Relaxed structures from a DFT study of Al(N(CH3)2)(CH3) adsorbed on Al-terminated Al3Ti(110)

They can include metastable forms and reference structures, such as a clean host or a free molecule. Learned potentials proposed many of the starting structures, and made any amorphous part.

A slab (Al67C3H9NTi18), relaxed in rev-vdW-DF2 with the first 48 atoms held:
98
Lattice="10.842 0 0 -2.7105 12.9145 0 0 0 25" pbc="T T F"
Al 1.355 2.152 6
Al 4.066 2.152 6
Al 6.776 2.152 6
Al 9.487 2.152 6
Al -1.355 6.457 6
Al 1.355 6.457 6
Al 4.066 6.457 6
Al 6.776 6.457 6
Al -1.355 10.762 6
Al 1.355 10.762 6
Al 4.066 10.762 6
Al 6.776 10.762 6
Al 0 0 7.355
Ti 2.711 0 7.355
Al 5.421 0 7.355
Ti 8.132 0 7.355
Ti 0 4.305 7.355
Al 2.71 4.305 7.355
Ti 5.421 4.305 7.355
Al 8.132 4.305 7.355
Al 0 8.61 7.355
Ti 2.711 8.61 7.355
Al 5.421 8.61 7.355
Ti 8.131 8.61 7.355
Al 1.355 2.152 8.71
Al 4.066 2.152 8.71
Al 6.776 2.152 8.71
Al 9.487 2.152 8.71
Al -1.355 6.457 8.71
Al 1.355 6.457 8.71
Al 4.066 6.457 8.71
Al 6.776 6.457 8.71
Al -1.355 10.762 8.71
Al 1.355 10.762 8.71
Al 4.066 10.762 8.71
Al 6.776 10.762 8.71
Ti 0 0 10.066
Al 2.711 0 10.066
Ti 5.421 0 10.066
Al 8.132 0 10.066
Al 0 4.305 10.066
Ti 2.71 4.305 10.066
Al 5.421 4.305 10.066
Ti 8.132 4.305 10.066
Ti 0 8.61 10.066
Al 2.711 8.61 10.066
Ti 5.421 8.61 10.066
Al 8.131 8.61 10.066
Al 1.353 2.15 11.405
Al 9.485 2.148 11.376
Al 4.061 2.159 11.384
Al 6.769 2.152 11.443
Al 1.35 6.461 11.408
Al 4.064 6.465 11.382
Al 6.772 6.453 11.422
Al 9.48 6.457 11.407
Al -1.352 10.757 11.408
Al 1.357 10.764 11.407
Al 4.068 10.764 11.412
Al 6.778 10.761 11.409
Ti 2.715 -0.001 12.776
Ti 8.146 0.004 12.785
Ti -0.008 4.303 12.777
Ti 5.395 4.301 12.792
Ti 2.704 8.616 12.786
Ti 8.126 8.6 12.794
Al 2.676 4.322 12.912
Al 8.13 4.258 12.92
Al -2.696 12.89 12.948
Al 5.44 0.039 12.995
Al -0.007 8.611 12.967
Al 5.417 8.602 12.982
Al 4.009 2.138 13.988
Al 9.538 2.122 14
Al 4.018 6.479 14.006
Al 1.352 2.155 14.057
Al 6.773 6.424 14.07
Al 9.474 6.445 14.055
Al 1.332 6.455 14.062
Al -1.354 10.759 14.065
Al 1.36 10.767 14.056
Al 4.071 10.775 14.064
Al 6.771 10.763 14.064
Al 6.855 2.14 14.219
Al 5.314 4.126 15.507
N 6.637 2.752 16.113
H 8.271 4.112 16.138
H 5.139 1.298 16.542
C 7.831 3.322 16.766
H 8.602 2.546 16.934
H 3.512 5.393 16.909
C 6.061 1.708 16.987
H 6.774 0.874 17.117
C 4.385 4.761 17.138
H 7.565 3.755 17.747
H 4.025 3.919 17.753
H 5.063 5.362 17.768
H 5.815 2.118 17.981

A slab (Al67C3H9NTi18), relaxed in rev-vdW-DF2 with the first 48 atoms held:
98
Lattice="10.842 0 0 -2.7105 12.9145 0 0 0 25" pbc="T T F"
Al 1.355 2.152 6
Al 4.066 2.152 6
Al 6.776 2.152 6
Al 9.487 2.152 6
Al -1.355 6.457 6
Al 1.355 6.457 6
Al 4.066 6.457 6
Al 6.776 6.457 6
Al -1.355 10.762 6
Al 1.355 10.762 6
Al 4.066 10.762 6
Al 6.776 10.762 6
Al 0 0 7.355
Ti 2.711 0 7.355
Al 5.421 0 7.355
Ti 8.132 0 7.355
Ti 0 4.305 7.355
Al 2.71 4.305 7.355
Ti 5.421 4.305 7.355
Al 8.132 4.305 7.355
Al 0 8.61 7.355
Ti 2.711 8.61 7.355
Al 5.421 8.61 7.355
Ti 8.131 8.61 7.355
Al 1.355 2.152 8.71
Al 4.066 2.152 8.71
Al 6.776 2.152 8.71
Al 9.487 2.152 8.71
Al -1.355 6.457 8.71
Al 1.355 6.457 8.71
Al 4.066 6.457 8.71
Al 6.776 6.457 8.71
Al -1.355 10.762 8.71
Al 1.355 10.762 8.71
Al 4.066 10.762 8.71
Al 6.776 10.762 8.71
Ti 0 0 10.066
Al 2.711 0 10.066
Ti 5.421 0 10.066
Al 8.132 0 10.066
Al 0 4.305 10.066
Ti 2.71 4.305 10.066
Al 5.421 4.305 10.066
Ti 8.132 4.305 10.066
Ti 0 8.61 10.066
Al 2.711 8.61 10.066
Ti 5.421 8.61 10.066
Al 8.131 8.61 10.066
Al 6.774 2.15 11.375
Al 9.497 2.142 11.438
Al 1.367 2.157 11.385
Al 4.068 2.151 11.399
Al -1.344 6.462 11.431
Al 1.366 6.455 11.403
Al 4.071 6.459 11.406
Al 6.779 6.46 11.4
Al -1.362 10.765 11.408
Al 1.348 10.757 11.41
Al 4.063 10.764 11.41
Al 6.773 10.767 11.41
Ti 2.702 -0.001 12.773
Ti 8.122 0.007 12.779
Ti 0.03 4.305 12.763
Ti 5.454 4.31 12.829
Al 8.182 4.275 12.784
Ti 2.706 8.608 12.784
Ti 8.131 8.622 12.774
Al 5.413 8.649 12.948
Al 2.691 12.871 12.939
Al 10.827 0.02 13.011
Al 2.734 4.315 12.962
Al -0.005 8.621 12.974
Al 4.049 2.127 14.044
Al 6.733 2.075 13.972
Al 1.369 2.157 14.014
Al 1.349 6.468 14.047
Al 6.788 6.539 14.038
Al 9.466 6.439 14.1
Al 4.065 6.477 14.058
Al -1.358 10.762 14.061
Al 1.35 10.76 14.07
Al 4.059 10.77 14.07
Al 6.769 10.777 14.067
Al 9.483 2.202 14.234
Al 7.728 4.237 15.436
N 9.12 2.918 16.072
H -0.104 4.3 16.098
H 7.679 1.412 16.538
C -0.584 3.568 16.761
C 8.534 1.925 17.005
H 6.262 5.767 16.972
H 0.173 2.817 17.054
C 6.833 4.837 17.108
H 9.285 1.158 17.268
H 6.122 4.062 17.441
H 9.915 4.083 17.676
H 8.192 2.411 17.934
H 7.563 5.004 17.918
